Relaxed surfaces of ScSAlF4 (P4/mmm)

Miller indices refer to the conventional cell with roughly a = 3.6 Å, c = 7.6 Å. A slab's termination, or an adsorbate's site, needn't be the most stable one. Unless it was free, the lattice is the bulk crystal's, which may come from another functional.

A (101) slab (8 Al, 32 F, 8 S and 8 Sc atoms), relaxed in r2SCAN with the first 18 atoms held:
56
Lattice="7.2345 0 0 0 8.4353 0 0 0 27.9711" pbc="T T F"
F 0 1.115 12.352
F 3.617 1.115 12.352
Sc 0 5.333 12.352
Sc 3.617 5.333 12.352
F 0 7.15 13.214
F 3.617 7.15 13.214
Al 0 0.34 13.986
F 1.809 0.34 13.986
Al 3.617 0.34 13.986
F 5.426 0.34 13.986
S 1.809 4.557 13.986
S 5.426 4.557 13.986
F 0 1.965 14.757
F 3.617 1.965 14.757
Sc 0 3.782 15.619
Sc 3.617 3.782 15.619
F 0 7.999 15.619
F 3.617 7.999 15.619
S 1.807 7.968 7.589
F 5.425 7.257 7.908
F 0.524 5.116 8.135
F 3.091 5.116 8.134
Sc 3.623 7.053 8.825
Sc 7.226 7.052 8.826
Al 1.808 4.215 8.969
F 0.548 2.955 9.255
F 3.069 2.956 9.256
F 3.842 0.386 9.851
F 7.009 0.385 9.852
F 5.426 2.17 10.608
S 1.808 5.94 10.591
Al 0.025 1.908 10.739
Al 3.592 1.908 10.739
S 5.426 5.967 10.675
F 1.809 1.591 10.827
F 0.137 3.471 11.598
F 3.481 3.471 11.598
F 3.754 5.644 16.374
F 7.098 5.644 16.373
F 5.426 7.524 17.144
Al 3.642 7.207 17.232
Al 7.209 7.207 17.232
S 1.809 3.147 17.296
S 5.426 3.174 17.38
F 1.809 6.944 17.363
F 0.225 0.293 18.12
F 3.392 0.294 18.119
F 4.166 6.159 18.716
F 6.686 6.159 18.715
Al 5.426 4.899 19.002
Sc 0.005 2.062 19.146
Sc 3.609 2.063 19.145
F 4.142 3.999 19.836
F 6.708 3.999 19.837
F 1.808 1.858 20.063
S 5.424 1.147 20.382

A (101) slab (4 Al, 16 F, 4 S and 4 Sc atoms), relaxed in r2SCAN with the first 11 atoms held:
28
Lattice="3.6172 0 0 0 8.4353 0 0 0 27.1086" pbc="T T F"
F 0 0.266 11.58
Al 0 1.891 12.352
F 1.809 1.891 12.352
S 1.809 6.109 12.352
F 0 3.516 13.123
F 0 1.115 13.986
Sc 0 5.333 13.986
F 0 7.15 14.848
Al 0 0.34 15.619
F 1.809 0.34 15.619
S 1.809 4.557 15.619
F 0 4.382 7.551
Sc 0 0.008 7.778
F 0 1.875 8.064
Al 0 3.552 9.041
S 1.809 7.526 9.044
F 1.809 3.377 9.101
F 0 5.061 9.991
F 0 2.588 10.633
Sc 0 6.834 10.875
F 0 1.965 16.328
F 0 8.049 17.252
Sc 0 3.672 17.395
F 0 5.449 18.364
F 1.809 7.09 18.63
S 1.809 2.776 18.844
Al 0 7.164 18.785
F 0 7.89 20.253

A (001) slab (4 Al, 16 F, 4 S and 4 Sc atoms), relaxed in r2SCAN:
28
Lattice="3.6172 0 0 0 7.2345 0 0 0 30.1407" pbc="T T F"
S 1.809 5.555 6.686
Sc 0 5.555 8.146
F 0 4.069 9.532
F 0 7.041 9.532
F 0 1.938 11.02
Al 0 0.137 11.296
F 1.809 0.131 11.302
Al 0 3.738 11.297
F 1.809 3.745 11.302
F 0 5.555 11.585
F 0 0.4 13.075
F 0 3.476 13.075
S 1.809 5.554 14.791
Sc 0 0.128 15.07
Sc 0 3.745 15.071
S 1.809 1.937 15.35
F 0 4.017 17.066
F 0 7.093 17.065
F 0 1.938 18.555
Al 0 0.121 18.844
F 1.809 0.128 18.838
F 1.809 3.748 18.838
Al 0 3.754 18.844
F 0 5.555 19.121
F 0 0.452 20.608
F 0 3.423 20.608
Sc 0 1.938 21.995
S 1.809 1.938 23.455

A (110) slab (4 Al, 16 F, 4 S and 4 Sc atoms), relaxed in r2SCAN:
28
Lattice="5.1156 0 0 0 7.6203 0 0 0 25.1311" pbc="T T F"
F 3.231 3.81 7.257
S 0 0 8.755
F 2.51 2.004 8.757
Al 2.665 3.81 8.818
F 2.51 5.617 8.757
Sc 2.587 0 8.861
F 1.189 3.81 9.814
F 3.826 3.81 10.13
Sc 0.038 0 11.214
S 2.605 0 11.306
F 0.093 2.033 11.312
Al 0.116 3.81 11.306
F 0.093 5.587 11.312
F 1.55 3.81 12.4
F 4.107 3.81 12.731
S 0.047 0 13.825
F 2.651 2.033 13.819
Al 2.674 3.81 13.825
F 2.651 5.587 13.819
Sc 2.596 0 13.917
F 1.268 3.81 15.001
F 3.747 3.81 15.317
Sc 0.03 0 16.27
Al 0.107 3.81 16.313
S 2.558 0 16.376
F 5.068 2.004 16.375
F 5.068 5.617 16.375
F 0.673 3.81 17.875

A (112) slab (5 Al, 20 F, 5 S and 5 Sc atoms), relaxed in r2SCAN:
35
Lattice="5.1156 0 0 0 9.1782 0 0 0 25.6368" pbc="T T F"
F 0.075 5.932 6.829
F 2.624 1.371 7.284
Sc 0.074 6.415 8.572
S 2.632 6.563 8.841
Al 2.629 1.776 8.853
F 2.633 3.409 9.26
F 0.074 8.255 9.456
F 1.316 1.184 9.756
F 3.946 1.181 9.751
S 0.074 4.72 10.559
Sc 2.631 5.022 10.664
Al 0.072 0.269 10.759
F 1.354 8.609 11.653
F 3.906 8.608 11.652
F 0.07 1.647 11.883
F 2.631 6.465 12.077
Sc 0.073 3.476 12.818
S 2.63 3.476 12.818
Al 2.63 8.065 12.818
F 2.631 0.486 13.56
F 0.07 5.304 13.754
F 1.354 7.521 13.984
F 3.906 7.521 13.984
Al 0.072 6.682 14.878
Sc 2.631 1.929 14.972
S 0.074 2.232 15.078
F 1.316 5.767 15.88
F 3.946 5.77 15.886
F 0.074 7.874 16.181
F 2.633 3.543 16.377
S 2.632 0.389 16.796
Al 2.629 5.176 16.784
Sc 0.074 0.536 17.065
F 2.624 5.58 18.353
F 0.075 1.019 18.808
